Relaxed structures from a DFT study of CHF3 adsorbed on amorphous Si3N4 with 4.3 NH2 and 4.3 NH per nm²

They can include metastable forms and reference structures, such as a clean host or a free molecule. Learned potentials proposed many of the starting structures, and made any amorphous part.

A slab (CF3H29N46Si31), relaxed in r2SCAN+rVV10 with the first 39 atoms held:
110
Lattice="10.7284 0 0 0.5929 10.8538 0 0 0 26" pbc="T T F"
H 2.188 4.547 5
H 5.754 2.33 5.18
H 10.494 4.261 5.169
H 3.997 7.335 5.398
H 6.981 8.052 5.417
H 3.483 2.948 5.589
H 6.258 10.457 5.727
H 5.228 4.859 5.786
Si 1.007 4.577 5.898
H 1.956 8.568 6.009
H 10.335 1.802 6.179
N 3.734 6.919 6.282
Si 5.192 1.868 6.478
N 3.711 2.662 6.536
N 8.811 6.255 6.483
H 2.967 10.382 6.474
N 5.474 0.144 6.553
H 8.732 0.884 6.606
H 11.187 8.916 6.608
N 0.959 6.191 6.706
Si 7.428 7.49 6.714
N 8.138 0.096 6.828
Si 4.791 5.75 6.882
Si 2.231 7.385 6.867
N 10.335 8.554 7.019
N 1.193 3.546 7.276
Si 10.277 6.88 7.401
N 3.258 10.443 7.433
Si 10.619 2.415 7.501
N 6.178 6.616 7.522
Si 6.697 0.455 7.707
N 6.376 2.136 7.84
Si 2.889 3.427 7.774
Si 9.291 9.658 7.783
Si 8.696 4.95 7.914
N 7.897 8.588 7.904
N 9.094 3.269 7.985
N 3.942 4.813 8.137
N 2.371 7.853 8.543
Si 2.262 0.795 8.617
N 0.54 1.138 8.56
Si 3.485 9.261 8.63
Si 7.499 3.027 8.84
N 9.796 5.969 8.781
N 7.276 4.739 8.895
N 3.078 2.261 8.998
N 4.979 8.627 9.001
Si 6.639 8.916 9.04
Si 6.425 6.199 9.216
N 7.101 10.53 9.342
N 9.646 10.524 9.317
Si 3.923 5.091 9.826
N 3.425 10.56 9.81
Si 10.528 0.27 9.9
Si 1.966 7.062 10.103
N 7.036 7.588 10.097
N 5.013 6.282 10.247
N 2.299 5.338 10.285
Si 10.028 5.746 10.436
N 7.797 2.455 10.461
Si 8.422 10.341 10.508
Si 3.654 2.448 10.625
N 4.638 3.789 10.6
Si 4.704 7.942 10.615
N 0.963 9.678 10.608
N 10.514 4.113 10.784
N 11.107 7.048 10.756
N 3.035 7.986 11.145
N 4.741 1.27 11.25
N 10.492 1.357 11.273
Si 9.445 2.767 11.276
Si 4.379 10.705 11.265
Si 1.429 4.237 11.37
Si 10.633 8.571 11.413
N 8.955 8.863 11.37
Si 6.457 1.776 11.544
H 5.107 4.003 11.477
N 8.727 6.025 11.51
Si 7.914 7.51 11.547
N 2.218 2.7 11.58
N 5.266 9.277 11.585
Si 2.143 9.359 11.835
N 7.386 0.386 11.905
H 8.545 5.315 12.208
Si 1.282 1.384 12.259
N 2.946 10.817 12.322
H 5.723 9.098 12.472
H 7.793 10.646 12.702
N 6.223 2.904 12.815
N 9.089 3.227 12.914
N 0.853 8.806 12.869
N 1.296 4.843 12.997
N 7.032 7.617 13.034
H 0.982 5.804 13.067
H 7.047 3.357 13.191
H 9.853 3.779 13.296
H 6.485 6.811 13.307
H 5.536 2.678 13.518
H 8.872 2.477 13.559
H 2.132 4.735 13.558
H 0.952 8.148 13.628
H 7.572 7.937 13.827
H 10.248 10.734 13.813
N 0.842 1.585 13.906
H 0.544 2.493 14.229
H 1.513 1.189 14.548
F 8.702 9.729 14.647
C 9.707 10.635 14.75
F 8.545 0.945 15.124
F 10.506 10.231 15.739

A slab (CF3H29N46Si31), relaxed in r2SCAN+rVV10 with the first 39 atoms held:
110
Lattice="10.7284 0 0 0.5929 10.8538 0 0 0 26" pbc="T T F"
H 2.188 4.547 5
H 5.754 2.33 5.18
H 10.494 4.261 5.169
H 3.997 7.335 5.398
H 6.981 8.052 5.417
H 3.483 2.948 5.589
H 6.258 10.457 5.727
H 5.228 4.859 5.786
Si 1.007 4.577 5.898
H 1.956 8.568 6.009
H 10.335 1.802 6.179
N 3.734 6.919 6.282
Si 5.192 1.868 6.478
N 3.711 2.662 6.536
N 8.811 6.255 6.483
H 2.967 10.382 6.474
N 5.474 0.144 6.553
H 8.732 0.884 6.606
H 11.187 8.916 6.608
N 0.959 6.191 6.706
Si 7.428 7.49 6.714
N 8.138 0.096 6.828
Si 4.791 5.75 6.882
Si 2.231 7.385 6.867
N 10.335 8.554 7.019
N 1.193 3.546 7.276
Si 10.277 6.88 7.401
N 3.258 10.443 7.433
Si 10.619 2.415 7.501
N 6.178 6.616 7.522
Si 6.697 0.455 7.707
N 6.376 2.136 7.84
Si 2.889 3.427 7.774
Si 9.291 9.658 7.783
Si 8.696 4.95 7.914
N 7.897 8.588 7.904
N 9.094 3.269 7.985
N 3.942 4.813 8.137
N 2.371 7.853 8.543
Si 2.261 0.795 8.616
N 0.538 1.135 8.56
Si 3.487 9.261 8.627
Si 7.496 3.029 8.837
N 9.801 5.964 8.785
N 7.274 4.74 8.891
N 3.073 2.263 9
N 4.982 8.627 8.998
Si 6.642 8.917 9.042
Si 6.426 6.2 9.217
N 7.103 10.531 9.344
N 9.646 10.517 9.317
Si 3.917 5.099 9.822
N 3.427 10.558 9.806
Si 10.527 0.263 9.898
Si 1.961 7.069 10.104
N 7.04 7.587 10.099
N 5.012 6.285 10.249
N 2.292 5.346 10.274
Si 10.032 5.742 10.445
N 7.788 2.458 10.456
Si 8.425 10.338 10.512
Si 3.653 2.451 10.623
N 4.632 3.795 10.596
Si 4.706 7.948 10.611
N 0.967 9.677 10.614
N 10.522 4.108 10.807
N 11.107 7.05 10.767
N 3.037 7.989 11.149
N 4.742 1.271 11.237
N 10.485 1.355 11.267
Si 9.433 2.77 11.269
Si 4.381 10.707 11.258
Si 1.45 4.255 11.385
Si 10.637 8.575 11.429
N 8.958 8.864 11.379
Si 6.449 1.777 11.541
H 5.093 4.02 11.471
N 8.722 6.017 11.508
Si 7.919 7.507 11.55
N 2.226 2.702 11.59
N 5.273 9.282 11.577
Si 2.147 9.37 11.845
N 7.386 0.394 11.9
Si 1.271 1.396 12.23
H 8.586 5.32 12.233
N 2.949 10.834 12.312
H 5.707 9.103 12.477
H 7.841 10.673 12.718
N 6.194 2.871 12.829
N 9.014 3.203 12.902
N 0.863 8.814 12.88
N 1.515 4.957 12.964
N 7.051 7.633 13.042
H 0.944 5.777 13.123
H 6.916 3.478 13.184
H 3.246 6.589 13.308
H 6.488 6.848 13.344
H 8.572 2.451 13.419
H 5.381 2.791 13.417
H 9.86 3.443 13.412
H 1.394 4.3 13.724
H 0.953 8.178 13.658
N 0.783 1.803 13.841
H 7.601 7.955 13.828
H 10.705 1.278 14.156
C 3.623 6.865 14.292
F 4.005 8.152 14.338
H 1.525 1.648 14.514
F 4.691 6.108 14.628
F 2.686 6.688 15.236

A slab (CF3H29N46Si31), relaxed in r2SCAN+rVV10 with the first 39 atoms held:
110
Lattice="10.7284 0 0 0.5929 10.8538 0 0 0 26" pbc="T T F"
H 2.188 4.547 5
H 5.754 2.33 5.18
H 10.494 4.261 5.169
H 3.997 7.335 5.398
H 6.981 8.052 5.417
H 3.483 2.948 5.589
H 6.258 10.457 5.727
H 5.228 4.859 5.786
Si 1.007 4.577 5.898
H 1.956 8.568 6.009
H 10.335 1.802 6.179
N 3.734 6.919 6.282
Si 5.192 1.868 6.478
N 3.711 2.662 6.536
N 8.811 6.255 6.483
H 2.967 10.382 6.474
N 5.474 0.144 6.553
H 8.732 0.884 6.606
H 11.187 8.916 6.608
N 0.959 6.191 6.706
Si 7.428 7.49 6.714
N 8.138 0.096 6.828
Si 4.791 5.75 6.882
Si 2.231 7.385 6.867
N 10.335 8.554 7.019
N 1.193 3.546 7.276
Si 10.277 6.88 7.401
N 3.258 10.443 7.433
Si 10.619 2.415 7.501
N 6.178 6.616 7.522
Si 6.697 0.455 7.707
N 6.376 2.136 7.84
Si 2.889 3.427 7.774
Si 9.291 9.658 7.783
Si 8.696 4.95 7.914
N 7.897 8.588 7.904
N 9.094 3.269 7.985
N 3.942 4.813 8.137
N 2.371 7.853 8.543
Si 2.261 0.795 8.616
N 0.539 1.135 8.56
Si 3.487 9.261 8.627
Si 7.496 3.029 8.837
N 9.8 5.964 8.785
N 7.274 4.74 8.891
N 3.073 2.263 9
N 4.982 8.627 8.998
Si 6.642 8.917 9.042
Si 6.425 6.2 9.217
N 7.104 10.531 9.344
N 9.646 10.518 9.317
Si 3.917 5.098 9.822
N 3.427 10.558 9.806
Si 10.527 0.264 9.898
Si 1.962 7.069 10.104
N 7.039 7.588 10.1
N 5.011 6.284 10.249
N 2.292 5.345 10.274
Si 10.032 5.742 10.444
N 7.788 2.457 10.456
Si 8.425 10.339 10.512
Si 3.653 2.451 10.624
N 4.632 3.794 10.596
Si 4.706 7.947 10.612
N 0.967 9.678 10.613
N 10.521 4.108 10.805
N 11.108 7.05 10.766
N 3.037 7.989 11.148
N 4.741 1.271 11.238
N 10.484 1.355 11.267
Si 9.433 2.771 11.269
Si 4.38 10.707 11.26
Si 1.449 4.255 11.384
Si 10.637 8.575 11.428
N 8.96 8.864 11.376
Si 6.449 1.777 11.542
H 5.091 4.022 11.472
N 8.723 6.019 11.509
Si 7.92 7.508 11.55
N 2.226 2.702 11.591
N 5.271 9.281 11.579
Si 2.147 9.37 11.844
N 7.386 0.393 11.899
Si 1.271 1.397 12.23
H 8.585 5.319 12.231
N 2.948 10.835 12.313
H 5.721 9.106 12.471
H 7.844 10.674 12.72
N 6.195 2.869 12.832
N 9.014 3.206 12.901
N 0.863 8.813 12.879
N 1.51 4.957 12.964
N 7.055 7.64 13.043
H 0.934 5.773 13.123
H 6.912 3.484 13.181
H 3.22 6.618 13.301
H 6.484 6.861 13.345
H 8.567 2.458 13.421
H 5.374 2.801 13.411
H 9.86 3.445 13.41
H 1.393 4.299 13.724
H 0.953 8.173 13.655
N 0.782 1.804 13.84
H 7.609 7.958 13.827
H 10.703 1.28 14.155
C 3.634 6.832 14.285
F 4.053 8.104 14.385
H 1.523 1.649 14.514
F 4.69 6.031 14.546
F 2.724 6.63 15.25

A slab (CF3H29N46Si31), relaxed in r2SCAN+rVV10 with the first 39 atoms held:
110
Lattice="10.7284 0 0 0.5929 10.8538 0 0 0 26" pbc="T T F"
H 2.188 4.547 5
H 5.754 2.33 5.18
H 10.494 4.261 5.169
H 3.997 7.335 5.398
H 6.981 8.052 5.417
H 3.483 2.948 5.589
H 6.258 10.457 5.727
H 5.228 4.859 5.786
Si 1.007 4.577 5.898
H 1.956 8.568 6.009
H 10.335 1.802 6.179
N 3.734 6.919 6.282
Si 5.192 1.868 6.478
N 3.711 2.662 6.536
N 8.811 6.255 6.483
H 2.967 10.382 6.474
N 5.474 0.144 6.553
H 8.732 0.884 6.606
H 11.187 8.916 6.608
N 0.959 6.191 6.706
Si 7.428 7.49 6.714
N 8.138 0.096 6.828
Si 4.791 5.75 6.882
Si 2.231 7.385 6.867
N 10.335 8.554 7.019
N 1.193 3.546 7.276
Si 10.277 6.88 7.401
N 3.258 10.443 7.433
Si 10.619 2.415 7.501
N 6.178 6.616 7.522
Si 6.697 0.455 7.707
N 6.376 2.136 7.84
Si 2.889 3.427 7.774
Si 9.291 9.658 7.783
Si 8.696 4.95 7.914
N 7.897 8.588 7.904
N 9.094 3.269 7.985
N 3.942 4.813 8.137
N 2.371 7.853 8.543
Si 2.262 0.794 8.616
N 0.54 1.137 8.561
Si 3.487 9.26 8.628
Si 7.497 3.029 8.836
N 9.8 5.963 8.786
N 7.274 4.74 8.892
N 3.075 2.261 8.998
N 4.98 8.624 9
Si 6.64 8.917 9.041
Si 6.426 6.2 9.218
N 7.103 10.531 9.343
N 9.646 10.524 9.313
Si 3.919 5.098 9.822
N 3.428 10.558 9.806
Si 10.528 0.266 9.897
Si 1.962 7.069 10.103
N 7.038 7.59 10.101
N 2.293 5.346 10.27
N 5.014 6.283 10.253
Si 10.03 5.742 10.447
N 7.787 2.456 10.455
Si 8.426 10.341 10.508
Si 3.653 2.449 10.621
N 4.63 3.793 10.594
Si 4.703 7.945 10.617
N 0.968 9.678 10.607
N 10.52 4.108 10.813
N 11.107 7.051 10.763
N 3.035 7.989 11.147
N 4.741 1.269 11.237
N 10.484 1.353 11.271
Si 9.432 2.769 11.272
Si 4.378 10.706 11.262
Si 1.452 4.258 11.381
Si 10.638 8.577 11.422
N 8.963 8.867 11.367
Si 6.449 1.774 11.537
H 5.126 3.997 11.457
N 8.717 6.019 11.509
Si 7.924 7.514 11.547
N 2.224 2.703 11.582
N 5.263 9.278 11.587
Si 2.145 9.368 11.84
N 7.385 0.39 11.899
Si 1.272 1.402 12.229
H 8.592 5.33 12.243
N 2.943 10.834 12.314
H 5.75 9.109 12.461
H 7.844 10.669 12.717
N 6.185 2.883 12.813
N 9.008 3.194 12.906
N 1.545 4.981 12.948
N 0.859 8.816 12.875
H 1.12 5.893 13.052
N 7.074 7.668 13.05
H 6.925 3.457 13.187
H 3.933 5.372 13.303
H 8.573 2.432 13.414
H 9.857 3.421 13.415
H 6.547 6.87 13.379
H 5.422 2.726 13.453
H 0.968 8.16 13.634
H 1.294 4.378 13.721
N 0.8 1.851 13.833
H 7.656 7.997 13.81
H 10.784 1.278 14.213
C 4.194 5.242 14.353
H 1.577 1.813 14.483
F 5.52 5.411 14.571
F 3.881 4.006 14.776
F 3.545 6.121 15.121

A slab (H28N46Si31), relaxed in r2SCAN+rVV10 with the first 39 atoms held:
105
Lattice="10.7284 0 0 0.5929 10.8538 0 0 0 26" pbc="T T F"
H 2.188 4.547 5
H 5.754 2.33 5.18
H 10.494 4.261 5.169
H 3.997 7.335 5.398
H 6.981 8.052 5.417
H 3.483 2.948 5.589
H 6.258 10.457 5.727
H 5.228 4.859 5.786
Si 1.007 4.577 5.898
H 1.956 8.568 6.009
H 10.335 1.802 6.179
N 3.734 6.919 6.282
Si 5.192 1.868 6.478
N 3.711 2.662 6.536
N 8.811 6.255 6.483
H 2.967 10.382 6.474
N 5.474 0.144 6.553
H 8.732 0.884 6.606
H 11.187 8.916 6.608
N 0.959 6.191 6.706
Si 7.428 7.49 6.714
N 8.138 0.096 6.828
Si 4.791 5.75 6.882
Si 2.231 7.385 6.867
N 10.335 8.554 7.019
N 1.193 3.546 7.276
Si 10.277 6.88 7.401
N 3.258 10.443 7.433
Si 10.619 2.415 7.501
N 6.178 6.616 7.522
Si 6.697 0.455 7.707
N 6.376 2.136 7.84
Si 2.889 3.427 7.774
Si 9.291 9.658 7.783
Si 8.696 4.95 7.914
N 7.897 8.588 7.904
N 9.094 3.269 7.985
N 3.942 4.813 8.137
N 2.371 7.853 8.543
Si 2.263 0.796 8.616
N 0.541 1.135 8.556
Si 3.484 9.262 8.63
Si 7.498 3.028 8.839
N 9.795 5.968 8.783
N 7.276 4.741 8.896
N 3.08 2.261 8.997
N 4.979 8.627 8.998
Si 6.638 8.919 9.039
Si 6.423 6.2 9.215
N 7.104 10.532 9.344
N 9.65 10.519 9.315
Si 3.923 5.09 9.826
N 3.425 10.561 9.811
Si 10.533 0.266 9.899
Si 1.965 7.062 10.103
N 7.031 7.591 10.1
N 5.012 6.282 10.247
N 2.299 5.337 10.283
Si 10.029 5.747 10.438
N 7.794 2.456 10.458
Si 8.429 10.337 10.509
Si 3.653 2.448 10.625
N 4.639 3.788 10.6
Si 4.703 7.944 10.613
N 0.965 9.676 10.613
N 10.509 4.114 10.788
N 11.108 7.047 10.755
N 3.036 7.986 11.143
N 4.739 1.269 11.251
N 10.5 1.358 11.263
Si 9.446 2.758 11.272
Si 4.374 10.706 11.269
Si 1.428 4.236 11.366
Si 10.638 8.57 11.422
N 8.961 8.859 11.371
Si 6.457 1.771 11.544
H 5.113 4.004 11.474
N 8.735 6.032 11.521
Si 7.916 7.513 11.543
N 2.218 2.701 11.576
N 5.26 9.277 11.587
Si 2.142 9.357 11.841
N 7.389 0.384 11.896
H 8.51 5.304 12.187
Si 1.279 1.388 12.266
N 2.941 10.816 12.327
H 5.768 9.121 12.451
H 7.898 10.684 12.735
N 6.229 2.893 12.822
N 9.087 3.187 12.922
N 0.862 8.79 12.873
N 1.302 4.843 12.997
N 7.032 7.634 13.035
H 0.956 5.794 13.056
H 7.063 3.318 13.211
H 6.398 6.872 13.247
H 9.849 3.745 13.298
H 8.976 2.381 13.528
H 5.518 2.686 13.506
H 2.164 4.787 13.525
H 0.967 8.122 13.621
H 7.622 7.79 13.843
N 0.856 1.658 13.907
H 0.758 2.616 14.213
H 1.429 1.139 14.556
